Relaxed crystal structures

Sc5Ge2 (C2/c), relaxed in r2SCAN+rVV10:
{"group": "C2/c", "cell": {"a": 14.456, "b": 5.75, "c": 7.326, "beta": 97.33}, "sites": [["Sc", "4e", 0, 0.1304, 0.25], ["Sc", "8f", 0.0934, 0.3716, 0.9229], ["Sc", "8f", 0.2239, 0.0779, 0.3213], ["Ge", "8f", 0.104, 0.184, 0.5819]]}

Sc5Ge4 (Pnma), relaxed in r2SCAN+rVV10:
{"group": "Pnma", "cell": {"a": 7.131, "b": 13.732, "c": 7.209}, "sites": [["Sc", "4c", 0.2095, 0.25, 0.0024], ["Sc", "8d", 0.0292, 0.0998, 0.6772], ["Sc", "8d", 0.1235, 0.6197, 0.838], ["Ge", "4c", 0.0767, 0.25, 0.381], ["Ge", "4c", 0.3371, 0.25, 0.6417], ["Ge", "8d", 0.217, 0.0428, 0.033]]}

Sc5Al2Ge2 (Pnma), no spin, relaxed in r2SCAN+rVV10:
{"group": "Pnma", "cell": {"a": 7.098, "b": 14.213, "c": 7.297}, "sites": [["Sc", "4c", 0.173, 0.25, -0.0023], ["Sc", "8d", -0.0012, 0.1011, 0.6755], ["Sc", "8d", 0.1612, 0.6293, 0.8275], ["Ge", "4c", 0.0366, 0.25, 0.3881], ["Ge", "4c", 0.3048, 0.25, 0.6427], ["Al", "8d", 0.1691, 0.0354, 0.035]]}

Sc3Ge7 (Cmmm), relaxed in r2SCAN+rVV10:
{"group": "Cmmm", "cell": {"a": 3.834, "b": 23.991, "c": 3.897}, "sites": [["Sc", "2a", 0, 0, 0], ["Sc", "4j", 0, 0.3142, 0.5], ["Ge", "2c", 0.5, 0, 0.5], ["Ge", "4i", 0, 0.2154, 0], ["Ge", "4i", 0, 0.4044, 0], ["Ge", "4j", 0, 0.0946, 0.5]]}
